Relaxed structures from a DFT study of Al substituting for Cu at the coincidence interface of Al-terminated θ-CuAl2(001) with Ti(0001)

They can include metastable forms and reference structures, such as a clean host or a free molecule. Learned potentials proposed many of the starting structures, and made any amorphous part.

A periodic cell (Al60Cu30Ti60), relaxed in r2SCAN with the first 33 atoms held:
150
Lattice="6.0007 6.0007 0 -12.0015 6.0007 0 -1.7239 -0.3663 21.6312" pbc="T T T"
Cu -4.832 5.656 0.276
Al -7.832 8.625 0.277
Al -4.163 10.399 0.41
Al -1.536 2.36 0.466
Ti 0.922 6.165 18.392
Ti -7.492 8.605 18.368
Ti -3.84 4.972 18.502
Ti -0.301 1.353 18.566
Ti -6.139 2.636 18.611
Ti 3.599 5.186 18.623
Ti -8.747 3.722 18.656
Ti -0.957 4.064 18.813
Ti -9.323 6.45 18.86
Ti -4.796 7.582 18.874
Ti 1.766 3.114 19.14
Ti -6.548 5.341 19.232
Ti -2.066 6.854 19.246
Ti -3.009 1.9 19.301
Ti -5.499 10.45 19.293
Cu -2.578 4.207 20.701
Cu 0.561 7.338 20.675
Cu -8.02 9.751 20.707
Al -4.906 3.702 20.839
Cu -11.01 6.674 20.825
Al 1.985 5.353 20.946
Al -6.831 7.6 20.859
Al -1.377 0.163 21.082
Al -0.518 2.738 21.098
Al -9.131 5.097 21.091
Al -7.426 2.849 21.201
Al -4.099 6.186 21.247
Cu -3.94 8.69 21.194
Al -0.828 5.589 21.529
Cu -3.825 7.806 1.31
Cu -6.867 10.851 1.305
Cu -1 4.824 1.386
Cu 2.048 7.747 1.38
Cu -10.014 7.78 1.393
Cu -6.724 4.519 1.489
Al -7.891 6.678 2.377
Al -5.979 8.683 2.457
Al 0.048 2.768 2.637
Al -2.999 3.803 2.576
Al 3.034 3.829 2.572
Al 1.083 5.734 2.641
Al -1.949 6.798 2.587
Al 4.119 6.762 2.624
Al -2.826 9.737 2.605
Al -10.815 5.699 2.666
Al -4.894 5.786 2.726
Al 0.036 8.604 2.717
Cu -6.879 10.729 3.723
Cu -3.895 1.759 3.779
Cu -0.956 4.778 3.768
Cu -9.894 7.752 3.775
Cu -3.957 7.834 3.772
Cu -6.927 4.783 3.852
Al -1.857 2.721 4.946
Al 3.046 5.678 4.93
Al -3.026 5.761 4.935
Al -7.88 8.733 4.947
Al 0.039 0.799 4.959
Al -4.867 3.816 4.987
Al 1.119 3.839 4.957
Al -8.945 5.743 5.013
Al 0.019 6.845 4.968
Al -5.998 6.857 5.012
Al -1.897 8.741 5.028
Al -4.869 9.837 4.982
Cu -0.969 4.814 6.138
Cu -3.899 1.747 6.155
Cu -6.907 4.766 6.249
Cu -9.941 7.787 6.177
Cu -3.955 7.831 6.202
Cu -6.89 10.754 6.155
Al -1.825 0.773 7.21
Al -1.919 6.898 7.226
Al -0.021 2.793 7.276
Al 3.128 3.75 7.34
Al -3.054 3.874 7.27
Al 1.178 5.64 7.259
Al -5.883 2.696 7.357
Al -10.878 5.761 7.4
Al -4.941 5.836 7.364
Al -7.877 6.834 7.376
Al -5.96 8.755 7.43
Al -2.903 9.818 7.482
Cu -3.714 1.659 8.542
Cu -1.066 4.993 8.527
Cu -10.022 7.834 8.621
Cu -6.817 4.666 8.716
Cu -3.908 7.84 8.711
Cu -6.878 10.791 8.669
Al -0.416 1.173 9.505
Al -1.482 8.209 9.569
Al 2.968 5.262 9.666
Al -3.488 5.628 9.665
Al -8.853 5.831 9.715
Al -4.745 10.014 9.685
Al -2.214 3.242 9.79
Al 0.592 3.682 9.795
Al 0.577 6.442 9.773
Al -5.988 6.788 9.847
Al -7.938 8.698 9.788
Al -4.999 3.249 9.963
Ti -3.284 1.296 11.416
Ti -1.449 5.527 11.365
Ti -10.329 7.74 11.402
Ti -7.057 4.313 11.512
Ti -3.243 8.142 11.539
Ti -6.74 11.584 11.577
Ti -5.941 8.869 11.847
Ti -7.816 6.969 11.932
Ti 1.284 4.981 11.975
Ti -0.877 2.508 12.067
Ti -3.494 3.932 12.087
Ti -9.79 4.878 12.149
Ti -0.029 7.62 12.108
Ti -4.847 6.115 12.354
Ti -8.457 9.607 12.379
Ti -2.092 6.994 13.913
Ti -5.61 3.425 14.029
Ti -0.973 4.521 13.995
Ti 3.788 5.719 14
Ti -3.155 2.231 14.106
Ti 1.46 3.313 14.1
Ti -9.437 6.854 14.073
Ti -4.516 8.122 14.143
Ti -5.749 10.567 14.073
Ti -8.343 3.625 14.199
Ti -6.856 5.77 14.158
Ti 1.158 6.069 14.414
Ti -0.069 1.184 14.461
Ti -7.196 8.357 14.531
Ti -3.571 4.898 14.685
Ti -0.292 7.561 16.027
Ti -8.686 9.933 16.117
Ti -9.849 5.039 16.216
Ti -1.456 2.753 16.336
Ti -5.099 6.348 16.36
Ti -3.026 0.603 16.506
Ti -6.676 4.164 16.569
Ti 0.726 4.224 16.621
Ti -1.735 5.427 16.633
Ti -7.729 6.595 16.648
Ti -10.23 7.712 16.622
Ti -5.411 8.995 16.646
Ti -4.157 3.01 16.688
Ti -12.512 5.413 16.671
Ti -2.913 7.891 16.683

A periodic cell (Al61Cu29Ti60), relaxed in r2SCAN with the first 33 atoms held:
150
Lattice="6.0007 6.0007 0 -12.0015 6.0007 0 -1.7239 -0.3663 21.6312" pbc="T T T"
Cu -4.832 5.656 0.276
Al -7.832 8.625 0.277
Al -4.163 10.399 0.41
Al -1.536 2.36 0.466
Ti 0.922 6.165 18.392
Ti -7.492 8.605 18.368
Ti -3.84 4.972 18.502
Ti -0.301 1.353 18.566
Ti -6.139 2.636 18.611
Ti 3.599 5.186 18.623
Ti -8.747 3.722 18.656
Ti -0.957 4.064 18.813
Ti -9.323 6.45 18.86
Ti -4.796 7.582 18.874
Ti 1.766 3.114 19.14
Ti -6.548 5.341 19.232
Ti -2.065 6.854 19.246
Ti -3.009 1.9 19.301
Ti -5.499 10.45 19.293
Cu -2.578 4.207 20.701
Cu 0.561 7.338 20.675
Cu -8.02 9.751 20.707
Al -4.906 3.702 20.839
Cu -11.01 6.674 20.825
Al 1.985 5.353 20.946
Al -6.831 7.6 20.859
Al -1.377 0.163 21.082
Al -0.518 2.738 21.098
Al -9.131 5.097 21.092
Al -7.426 2.849 21.201
Al -4.099 6.186 21.247
Cu -3.94 8.69 21.194
Al -0.828 5.589 21.53
Cu -3.816 7.79 1.292
Cu -6.871 10.847 1.305
Cu -0.979 4.798 1.387
Cu 2.068 7.71 1.383
Cu -10.022 7.757 1.39
Cu -6.722 4.504 1.475
Al -7.886 6.673 2.374
Al -5.967 8.677 2.415
Al 0.054 2.756 2.644
Al -2.978 3.768 2.579
Al 3.035 3.796 2.576
Al 1.089 5.707 2.647
Al 4.128 6.746 2.636
Al -1.943 6.77 2.568
Al -2.829 9.722 2.578
Al -10.815 5.669 2.67
Al -4.887 5.747 2.713
Al 0.051 8.582 2.688
Cu -3.968 7.804 3.732
Cu -6.886 10.696 3.729
Cu -3.896 1.739 3.787
Cu -6.927 4.762 3.824
Cu -0.95 4.762 3.775
Cu -9.897 7.724 3.773
Al 0.012 0.78 4.924
Al 3.029 5.641 4.92
Al -3.024 5.734 4.914
Al -1.872 8.678 4.931
Al -1.858 2.714 4.955
Al -4.864 3.801 4.973
Al 1.112 3.818 4.971
Al -8.944 5.724 4.99
Al -6.001 6.844 4.988
Al 0.041 6.812 4.977
Al -7.891 8.699 4.953
Al -4.898 9.78 4.972
Cu -3.896 1.735 6.172
Cu -6.879 4.765 6.208
Cu -0.96 4.792 6.167
Cu -9.945 7.766 6.171
Cu -3.976 7.786 6.158
Cu -6.903 10.676 6.171
Al -1.833 0.732 7.131
Al -1.936 6.934 7.134
Al -2.935 9.793 7.131
Al -3.069 3.929 7.247
Al -10.912 5.73 7.219
Al -0.006 2.762 7.286
Al 1.185 5.649 7.285
Al -7.793 6.887 7.332
Al -5.862 2.719 7.353
Al 3.082 3.729 7.363
Al -4.979 5.884 7.402
Al -5.601 8.812 7.819
Cu -3.626 1.733 8.57
Cu -1.077 5.154 8.558
Cu -10.067 7.722 8.631
Cu -7.019 4.55 8.672
Cu -6.924 10.766 8.661
Al -0.948 1.348 9.56
Al -1.387 7.952 9.621
Al -3.455 6 9.678
Al -3.39 9.601 9.693
Al -2.356 3.519 9.835
Al 0.525 3.703 9.795
Al 3.009 5.232 9.784
Al 0.697 6.429 9.829
Al -5.997 6.704 9.799
Al -7.971 8.696 9.771
Al -11.044 5.605 9.894
Al -8.577 6.109 9.898
Al -5.048 3.323 9.956
Ti -5.658 9.157 11.306
Ti -3.305 1.418 11.379
Ti -1.428 5.58 11.387
Ti -7.053 4.415 11.503
Ti -10.344 7.861 11.452
Ti -12.852 5.88 11.779
Ti -2.939 8.091 11.802
Ti 1.363 4.972 12.005
Ti -7.448 7.238 12.04
Ti -0.963 2.661 12.125
Ti -3.586 4.027 12.117
Ti -9.71 4.906 12.132
Ti -0.015 7.622 12.16
Ti -4.883 6.186 12.305
Ti -8.307 9.655 12.383
Ti -5.642 3.41 14.048
Ti -0.96 4.54 14.037
Ti -9.359 6.891 14.034
Ti -4.603 8.164 14.029
Ti -5.761 10.591 14.014
Ti -3.18 2.252 14.099
Ti 1.515 3.353 14.098
Ti 3.781 5.743 14.085
Ti -2.093 6.975 14.063
Ti -6.854 5.737 14.188
Ti -8.38 3.594 14.287
Ti -0.024 1.223 14.456
Ti 1.134 6.088 14.452
Ti -7.195 8.354 14.619
Ti -3.6 4.908 14.708
Ti -0.29 7.561 16.076
Ti -9.867 5.079 16.197
Ti -8.685 9.941 16.167
Ti -1.453 2.75 16.327
Ti -5.091 6.38 16.358
Ti -3.028 0.618 16.528
Ti -6.665 4.167 16.576
Ti 0.724 4.221 16.623
Ti -10.215 7.719 16.61
Ti -5.394 9.019 16.624
Ti -4.153 3.017 16.693
Ti -12.514 5.425 16.664
Ti -1.742 5.419 16.651
Ti -7.73 6.577 16.673
Ti -2.914 7.884 16.703

A periodic cell (Al60Cu30Ti60), relaxed in r2SCAN with the first 33 atoms held:
150
Lattice="6.0007 6.0007 0 -12.0015 6.0007 0 -1.7239 -0.3663 21.6312" pbc="T T T"
Cu -4.832 5.656 0.276
Al -7.832 8.625 0.277
Al -4.163 10.399 0.41
Al -1.536 2.36 0.466
Ti 0.922 6.165 18.392
Ti -7.492 8.605 18.368
Ti -3.84 4.972 18.502
Ti -0.301 1.353 18.566
Ti -6.139 2.636 18.611
Ti 3.599 5.186 18.623
Ti -8.747 3.722 18.656
Ti -0.957 4.064 18.813
Ti -9.323 6.45 18.86
Ti -4.796 7.582 18.874
Ti 1.766 3.114 19.14
Ti -6.548 5.341 19.232
Ti -2.065 6.854 19.246
Ti -3.009 1.9 19.301
Ti -5.499 10.45 19.293
Cu -2.578 4.207 20.701
Cu 0.561 7.338 20.675
Cu -8.02 9.751 20.707
Al -4.906 3.702 20.839
Cu -11.01 6.674 20.825
Al 1.985 5.353 20.946
Al -6.831 7.6 20.859
Al -1.377 0.163 21.082
Al -0.518 2.738 21.098
Al -9.131 5.097 21.092
Al -7.426 2.849 21.201
Al -4.099 6.186 21.247
Cu -3.94 8.69 21.194
Al -0.828 5.589 21.53
Cu -3.819 7.799 1.305
Cu -6.881 10.852 1.298
Cu -0.996 4.813 1.385
Cu 2.049 7.734 1.381
Cu -10.023 7.761 1.389
Cu -6.734 4.513 1.483
Al -7.888 6.688 2.394
Al -5.963 8.69 2.414
Al 0.049 2.761 2.638
Al -2.998 3.79 2.579
Al 3.025 3.797 2.572
Al 1.079 5.718 2.646
Al -1.954 6.784 2.583
Al 4.114 6.754 2.628
Al -2.841 9.734 2.602
Al -10.826 5.675 2.665
Al -4.905 5.773 2.72
Al 0.035 8.595 2.705
Cu -6.897 10.701 3.713
Cu -3.905 1.751 3.783
Cu -6.934 4.769 3.838
Cu -0.958 4.767 3.768
Cu -9.903 7.722 3.771
Cu -3.974 7.817 3.765
Al -0.006 0.792 4.906
Al -1.87 2.724 4.946
Al -3.034 5.745 4.921
Al 3.016 5.654 4.91
Al -7.896 8.7 4.94
Al -4.868 3.812 4.979
Al 1.107 3.817 4.961
Al -8.958 5.702 5.001
Al 0.025 6.824 4.973
Al -6.005 6.853 5.006
Al -1.896 8.701 4.976
Al -4.916 9.784 4.998
Cu -6.936 10.703 6.135
Cu -3.9 1.742 6.169
Cu -6.886 4.769 6.227
Cu -0.963 4.792 6.155
Cu -9.954 7.755 6.165
Cu -3.995 7.817 6.214
Al -1.828 0.738 7.133
Al -1.939 6.904 7.146
Al -10.914 5.691 7.174
Al -0.002 2.768 7.281
Al 3.068 3.72 7.347
Al -3.068 3.929 7.257
Al 1.184 5.649 7.277
Al -7.795 6.896 7.316
Al -2.847 9.725 7.31
Al -5.864 2.703 7.35
Al -4.973 5.889 7.414
Al -5.261 8.818 8.235
Cu -1.05 5.115 8.548
Cu -3.618 1.717 8.564
Cu -10.078 7.674 8.624
Cu -6.923 10.705 8.608
Cu -6.928 4.551 8.703
Al -0.833 1.311 9.549
Al -1.437 8.042 9.586
Al 3.018 5.228 9.747
Al -3.43 5.963 9.672
Al -7.943 8.65 9.741
Cu -3.275 9.677 9.743
Al -2.313 3.479 9.831
Al 0.571 3.696 9.794
Al -10.994 5.434 9.843
Al 0.68 6.448 9.815
Al -5.979 6.634 9.848
Al -8.56 6.04 9.872
Al -5.017 3.305 9.962
Ti -5.614 9.102 11.295
Ti -3.277 1.395 11.363
Ti -1.42 5.591 11.376
Ti -10.33 7.781 11.408
Ti -7.023 4.397 11.529
Ti -12.818 5.83 11.752
Ti -2.948 8.121 11.778
Ti 1.38 4.979 11.998
Ti -7.47 7.205 12.043
Ti -0.926 2.632 12.111
Ti -3.548 4.013 12.117
Ti -9.685 4.933 12.173
Ti -0.003 7.624 12.154
Ti -4.856 6.178 12.335
Ti -8.291 9.626 12.349
Ti -5.626 3.41 14.05
Ti -0.955 4.532 14.025
Ti -9.364 6.902 14.046
Ti -2.09 6.969 14.039
Ti -4.59 8.162 14.031
Ti -5.758 10.573 14.01
Ti -3.165 2.236 14.087
Ti 1.516 3.349 14.08
Ti 3.782 5.719 14.06
Ti -6.855 5.737 14.198
Ti -8.365 3.593 14.282
Ti 1.138 6.085 14.448
Ti -0.024 1.206 14.451
Ti -7.192 8.351 14.617
Ti -3.585 4.895 14.711
Ti -0.289 7.559 16.069
Ti -9.864 5.076 16.189
Ti -8.685 9.935 16.163
Ti -1.449 2.745 16.323
Ti -5.084 6.377 16.35
Ti -3.024 0.61 16.518
Ti -6.658 4.166 16.582
Ti 0.725 4.219 16.618
Ti -1.736 5.417 16.649
Ti -10.216 7.718 16.611
Ti -5.391 9.014 16.623
Ti -4.148 3.009 16.693
Ti -12.513 5.419 16.659
Ti -7.726 6.576 16.677
Ti -2.909 7.883 16.7

A periodic cell (Al61Cu29Ti60), relaxed in r2SCAN with the first 33 atoms held:
150
Lattice="6.0007 6.0007 0 -12.0015 6.0007 0 -1.7239 -0.3663 21.6312" pbc="T T T"
Cu -4.832 5.656 0.276
Al -7.832 8.625 0.277
Al -4.163 10.399 0.41
Al -1.536 2.36 0.466
Ti 0.922 6.165 18.392
Ti -7.492 8.605 18.368
Ti -3.84 4.972 18.502
Ti -0.301 1.353 18.566
Ti -6.139 2.636 18.611
Ti 3.599 5.186 18.623
Ti -8.747 3.722 18.656
Ti -0.957 4.064 18.813
Ti -9.323 6.45 18.86
Ti -4.796 7.582 18.874
Ti 1.766 3.114 19.14
Ti -6.548 5.341 19.232
Ti -2.065 6.854 19.246
Ti -3.009 1.9 19.301
Ti -5.499 10.45 19.293
Cu -2.578 4.207 20.701
Cu 0.561 7.338 20.675
Cu -8.02 9.751 20.707
Al -4.906 3.702 20.839
Cu -11.01 6.674 20.825
Al 1.985 5.353 20.946
Al -6.831 7.6 20.859
Al -1.377 0.163 21.082
Al -0.518 2.738 21.098
Al -9.131 5.097 21.092
Al -7.426 2.849 21.201
Al -4.099 6.186 21.247
Cu -3.94 8.69 21.194
Al -0.828 5.589 21.53
Cu -3.826 7.803 1.301
Cu -6.883 10.86 1.293
Cu -1.024 4.833 1.383
Cu -10.029 7.776 1.384
Cu 2.019 7.777 1.375
Cu -6.737 4.511 1.482
Al -7.904 6.689 2.374
Al -5.98 8.693 2.415
Al 2.999 3.833 2.546
Al 0.037 2.787 2.627
Al -3.01 3.806 2.583
Al 1.061 5.747 2.637
Al -1.968 6.796 2.593
Al 4.089 6.765 2.608
Al -2.853 9.739 2.601
Al -10.829 5.694 2.653
Al -4.923 5.785 2.721
Al 0.018 8.602 2.72
Cu -6.91 10.723 3.694
Cu -3.909 1.767 3.781
Cu -6.957 4.785 3.836
Cu -0.968 4.781 3.774
Cu -9.919 7.76 3.759
Cu -3.993 7.827 3.764
Al -0.008 0.821 4.893
Al -3.056 5.75 4.924
Al 3.019 5.683 4.913
Al -7.909 8.739 4.938
Al -1.877 2.739 4.958
Al -4.89 3.815 4.987
Al 1.107 3.852 4.955
Al -8.979 5.757 4.989
Al 0.028 6.842 4.974
Al -6.039 6.857 4.997
Al -1.908 8.7 4.965
Al -4.929 9.815 4.969
Cu -6.928 10.739 6.125
Cu -3.909 1.765 6.176
Cu -6.934 4.771 6.213
Cu -0.977 4.83 6.154
Cu -9.952 7.824 6.166
Cu -4.04 7.813 6.193
Al -1.808 0.745 7.138
Al -1.954 6.92 7.146
Al 1.233 5.646 7.248
Al -10.961 5.798 7.157
Al -3 9.834 7.193
Al -0.014 2.823 7.287
Al -3.042 3.905 7.278
Al -7.837 6.935 7.325
Al -5.89 2.724 7.358
Al 3.179 3.734 7.39
Al -4.97 5.781 7.379
Al -5.893 9.149 7.835
Cu -3.569 1.699 8.566
Cu -0.986 5.122 8.551
Cu -10.154 7.708 8.633
Cu -7.002 4.623 8.659
Cu -3.97 7.778 8.655
Al -0.774 1.349 9.591
Al -1.356 7.826 9.607
Al 3.308 5.259 9.711
Al -2.244 3.445 9.832
Al 0.635 3.696 9.823
Al -11.176 5.352 9.754
Al -3.432 5.74 9.785
Al 0.816 6.372 9.818
Al -6 6.686 9.806
Al -7.99 8.693 9.764
Al -3.184 9.688 9.836
Al -4.995 3.29 9.933
Al -8.632 6.139 9.881
Ti -5.58 9.041 11.312
Ti -3.205 1.379 11.354
Ti -1.283 5.51 11.39
Ti -10.339 7.759 11.429
Ti -7.017 4.375 11.494
Ti -2.964 7.932 11.741
Ti -12.736 5.918 11.845
Ti 1.495 4.994 12.009
Ti -7.477 7.218 12.032
Ti -3.529 4.012 12.102
Ti -9.736 4.937 12.125
Ti 0.042 7.637 12.135
Ti -0.914 2.674 12.155
Ti -8.246 9.643 12.346
Ti -4.932 6.143 12.36
Ti -5.63 3.41 14.043
Ti -9.386 6.892 14.028
Ti -4.588 8.14 14.039
Ti -5.747 10.569 14.047
Ti -3.164 2.234 14.084
Ti 1.531 3.36 14.086
Ti -0.948 4.537 14.065
Ti 3.782 5.715 14.076
Ti -2.065 6.972 14.057
Ti -8.382 3.578 14.234
Ti -6.891 5.719 14.199
Ti 1.134 6.1 14.448
Ti -0.032 1.221 14.485
Ti -7.193 8.34 14.61
Ti -3.59 4.901 14.695
Ti -0.282 7.555 16.074
Ti -9.847 5.064 16.192
Ti -8.676 9.933 16.169
Ti -1.456 2.75 16.336
Ti -5.09 6.371 16.344
Ti -3.024 0.612 16.525
Ti -6.67 4.16 16.576
Ti 0.729 4.221 16.623
Ti -10.213 7.716 16.61
Ti -5.394 9.01 16.621
Ti -4.151 3.015 16.687
Ti -12.503 5.418 16.676
Ti -1.743 5.422 16.65
Ti -7.725 6.576 16.679
Ti -2.913 7.89 16.695

A periodic cell (Al60Cu30Ti60), relaxed in r2SCAN with the first 33 atoms held:
150
Lattice="6.0007 6.0007 0 -12.0015 6.0007 0 -1.7239 -0.3663 21.6312" pbc="T T T"
Cu -4.832 5.656 0.276
Al -7.832 8.625 0.277
Al -4.163 10.399 0.41
Al -1.536 2.36 0.466
Ti 0.922 6.165 18.392
Ti -7.492 8.605 18.368
Ti -3.84 4.972 18.502
Ti -0.301 1.353 18.566
Ti -6.139 2.636 18.611
Ti 3.599 5.186 18.623
Ti -8.747 3.722 18.656
Ti -0.957 4.064 18.813
Ti -9.323 6.45 18.86
Ti -4.796 7.582 18.874
Ti 1.766 3.114 19.14
Ti -6.548 5.341 19.232
Ti -2.065 6.854 19.246
Ti -3.009 1.9 19.301
Ti -5.499 10.45 19.293
Cu -2.578 4.207 20.701
Cu 0.561 7.338 20.675
Cu -8.02 9.751 20.707
Al -4.906 3.702 20.839
Cu -11.01 6.674 20.825
Al 1.985 5.353 20.946
Al -6.831 7.6 20.859
Al -1.377 0.163 21.082
Al -0.518 2.738 21.098
Al -9.131 5.097 21.092
Al -7.426 2.849 21.201
Al -4.099 6.186 21.247
Cu -3.94 8.69 21.194
Al -0.828 5.589 21.53
Cu -3.82 7.797 1.298
Cu -6.874 10.856 1.305
Cu -1.006 4.823 1.385
Cu -10.021 7.769 1.39
Cu 2.041 7.757 1.378
Cu -6.734 4.513 1.482
Al -7.895 6.69 2.387
Al -5.968 8.694 2.417
Al 0.049 2.776 2.634
Al -2.995 3.796 2.589
Al 3.023 3.818 2.566
Al 1.082 5.733 2.639
Al -1.953 6.792 2.587
Al 4.11 6.758 2.623
Al -2.844 9.733 2.596
Al -10.82 5.685 2.67
Al -4.913 5.771 2.721
Al 0.033 8.602 2.711
Cu -6.894 10.717 3.723
Cu -3.899 1.759 3.779
Cu -6.953 4.779 3.837
Cu -0.953 4.775 3.772
Cu -9.909 7.751 3.771
Cu -3.983 7.818 3.753
Al 0.013 0.8 4.929
Al -3.038 5.737 4.914
Al 3.038 5.674 4.923
Al -1.862 2.728 4.956
Al -4.886 3.811 4.983
Al 1.121 3.846 4.96
Al -8.987 5.745 4.998
Al 0.041 6.833 4.967
Al -6.031 6.85 4.989
Al -7.892 8.731 4.952
Al -1.891 8.686 4.951
Al -4.921 9.802 4.991
Cu -3.907 1.761 6.168
Cu -6.937 4.767 6.215
Cu -0.965 4.824 6.153
Cu -9.943 7.816 6.178
Cu -4.012 7.787 6.168
Cu -6.896 10.722 6.176
Al -1.94 6.923 7.145
Al -1.823 0.748 7.152
Al -3.02 9.828 7.162
Al -0.015 2.821 7.286
Al -3.038 3.902 7.274
Al 1.236 5.644 7.256
Al -11.011 5.87 7.301
Al -7.83 6.927 7.326
Al -5.884 2.731 7.362
Al 3.19 3.734 7.397
Al -4.97 5.773 7.37
Al -5.879 9.437 8.187
Cu -0.997 5.122 8.548
Cu -3.6 1.707 8.558
Cu -4.001 7.781 8.618
Cu -7.028 4.62 8.664
Cu -10.127 7.769 8.654
Al -0.654 1.284 9.56
Al -1.393 7.901 9.608
Al 3.288 5.274 9.695
Al -3.437 5.724 9.747
Al -2.212 3.404 9.814
Al 0.63 3.712 9.821
Cu -11.046 5.474 9.764
Al 0.786 6.396 9.815
Al -6.011 6.725 9.8
Al -8.043 8.701 9.807
Al -3.319 9.741 9.794
Al -4.999 3.302 9.94
Al -8.659 6.148 9.893
Ti -5.652 9.166 11.276
Ti -3.189 1.364 11.351
Ti -1.308 5.526 11.377
Ti -10.321 7.79 11.446
Ti -7.059 4.368 11.485
Ti -3.057 7.967 11.704
Ti -12.693 5.875 11.812
Ti 1.472 5 12.004
Ti -7.474 7.223 12.047
Ti -0.891 2.66 12.139
Ti -3.504 3.997 12.091
Ti 0.032 7.642 12.129
Ti -9.729 4.9 12.173
Ti -4.945 6.112 12.346
Ti -8.253 9.67 12.369
Ti -5.626 3.412 14.04
Ti -0.953 4.542 14.046
Ti -9.387 6.891 14.035
Ti -2.082 6.975 14.02
Ti -4.607 8.14 14.026
Ti -5.763 10.567 14.048
Ti -3.162 2.241 14.078
Ti 1.53 3.362 14.089
Ti 3.785 5.737 14.065
Ti -6.899 5.715 14.194
Ti -8.383 3.566 14.261
Ti 1.135 6.102 14.442
Ti -0.025 1.217 14.477
Ti -7.205 8.334 14.63
Ti -3.594 4.905 14.684
Ti -0.293 7.556 16.063
Ti -9.853 5.068 16.194
Ti -8.679 9.942 16.168
Ti -1.454 2.751 16.329
Ti -5.096 6.37 16.339
Ti -3.026 0.616 16.524
Ti -6.666 4.158 16.576
Ti 0.726 4.225 16.62
Ti -1.746 5.419 16.642
Ti -10.213 7.721 16.612
Ti -5.393 9.009 16.622
Ti -4.153 3.016 16.682
Ti -12.506 5.418 16.677
Ti -7.727 6.569 16.686
Ti -2.917 7.881 16.691

A periodic cell (Al61Cu29Ti60), relaxed in r2SCAN with the first 33 atoms held:
150
Lattice="6.0007 6.0007 0 -12.0015 6.0007 0 -1.7239 -0.3663 21.6312" pbc="T T T"
Cu -4.832 5.656 0.276
Al -7.832 8.625 0.277
Al -4.163 10.399 0.41
Al -1.536 2.36 0.466
Ti 0.922 6.165 18.392
Ti -7.492 8.605 18.368
Ti -3.84 4.972 18.502
Ti -0.301 1.353 18.566
Ti -6.139 2.636 18.611
Ti 3.599 5.186 18.623
Ti -8.747 3.722 18.656
Ti -0.957 4.064 18.813
Ti -9.323 6.45 18.86
Ti -4.796 7.582 18.874
Ti 1.766 3.114 19.14
Ti -6.548 5.341 19.232
Ti -2.065 6.854 19.246
Ti -3.009 1.9 19.301
Ti -5.499 10.45 19.293
Cu -2.578 4.207 20.701
Cu 0.561 7.338 20.675
Cu -8.02 9.751 20.707
Al -4.906 3.702 20.839
Cu -11.01 6.674 20.825
Al 1.985 5.353 20.946
Al -6.831 7.6 20.859
Al -1.377 0.163 21.082
Al -0.518 2.738 21.098
Al -9.131 5.097 21.092
Al -7.426 2.849 21.201
Al -4.099 6.186 21.247
Cu -3.94 8.69 21.194
Al -0.828 5.589 21.53
Cu -3.82 7.823 1.299
Cu -6.863 10.867 1.296
Cu -0.993 4.838 1.382
Cu -10.008 7.795 1.391
Cu 2.019 7.8 1.374
Cu -6.718 4.542 1.499
Al -7.885 6.697 2.39
Al -5.975 8.706 2.437
Al 0.039 2.779 2.632
Al -3.003 3.837 2.565
Al 3.031 3.859 2.551
Al 1.085 5.767 2.634
Al -1.945 6.819 2.567
Al 4.101 6.774 2.601
Al -2.812 9.763 2.599
Al -10.804 5.72 2.654
Al -4.906 5.811 2.725
Al 0.027 8.635 2.74
Cu -3.953 7.861 3.748
Cu -6.878 10.758 3.707
Cu -3.889 1.791 3.772
Cu -0.952 4.805 3.76
Cu -9.895 7.782 3.764
Cu -6.923 4.812 3.885
Al 0.038 0.84 4.934
Al -1.855 2.754 4.939
Al 1.115 3.877 4.945
Al 3.046 5.708 4.917
Al -3.026 5.774 4.9
Al -7.88 8.769 4.926
Al -4.871 3.843 5.009
Al -8.936 5.79 5.031
Al -6.009 6.89 5.003
Al 0.027 6.87 4.96
Al -1.876 8.779 5.014
Al -4.862 9.877 4.953
Cu -3.882 1.767 6.145
Cu -0.973 4.845 6.135
Cu -3.945 7.867 6.149
Cu -6.888 10.795 6.127
Cu -9.95 7.847 6.16
Cu -6.898 4.794 6.345
Al -1.809 0.814 7.195
Al -1.9 6.94 7.156
Al -0.029 2.844 7.275
Al 3.137 3.797 7.315
Al -3.049 3.894 7.276
Al 1.176 5.672 7.253
Al -4.873 5.907 7.323
Al -5.84 2.656 7.375
Al -10.934 5.859 7.386
Al -7.922 6.942 7.384
Al -5.946 8.801 7.376
Al -3.03 9.922 7.385
Cu -3.699 1.666 8.538
Cu -1.085 5.053 8.536
Cu -10.036 7.932 8.614
Cu -3.803 7.887 8.612
Cu -6.886 10.834 8.627
Al -6.823 4.774 8.843
Al -0.39 1.179 9.518
Al -1.463 8 9.596
Al 2.979 5.239 9.672
Al -3.501 5.628 9.668
Al -9.124 5.87 9.681
Al -4.85 9.893 9.718
Al -2.204 3.236 9.786
Al 0.544 3.697 9.811
Al 0.639 6.399 9.806
Al -7.898 8.759 9.814
Al -5.793 7.079 9.86
Al -4.981 3.156 10.039
Ti -3.25 1.267 11.428
Ti -1.425 5.5 11.351
Ti -10.301 7.808 11.42
Ti -7.142 4.174 11.542
Ti -3.31 8.065 11.486
Ti -6.754 11.543 11.551
Ti -7.808 6.862 11.833
Ti 1.337 4.943 11.987
Ti -5.986 8.855 11.979
Ti -0.866 2.479 12.068
Ti -3.453 3.915 12.107
Ti -0.004 7.57 12.136
Ti -9.84 4.847 12.151
Ti -4.901 6.07 12.335
Ti -8.451 9.549 12.433
Ti -2.099 6.977 13.897
Ti -5.614 3.414 14.027
Ti -0.984 4.508 13.994
Ti 3.787 5.705 14.003
Ti -9.434 6.847 14.048
Ti -3.153 2.22 14.116
Ti 1.447 3.3 14.123
Ti -6.881 5.754 14.136
Ti -5.76 10.559 14.112
Ti -8.355 3.604 14.192
Ti -4.517 8.096 14.166
Ti 1.159 6.053 14.424
Ti -0.074 1.171 14.475
Ti -7.194 8.33 14.572
Ti -3.585 4.893 14.687
Ti -0.297 7.554 16.021
Ti -8.687 9.927 16.124
Ti -9.848 5.034 16.208
Ti -1.457 2.748 16.343
Ti -5.112 6.336 16.365
Ti -3.025 0.598 16.508
Ti -6.68 4.153 16.562
Ti 0.725 4.217 16.631
Ti -1.74 5.42 16.629
Ti -7.733 6.579 16.649
Ti -10.228 7.705 16.622
Ti -4.16 3.004 16.691
Ti -12.509 5.405 16.687
Ti -2.917 7.882 16.685
Ti -5.404 8.991 16.664
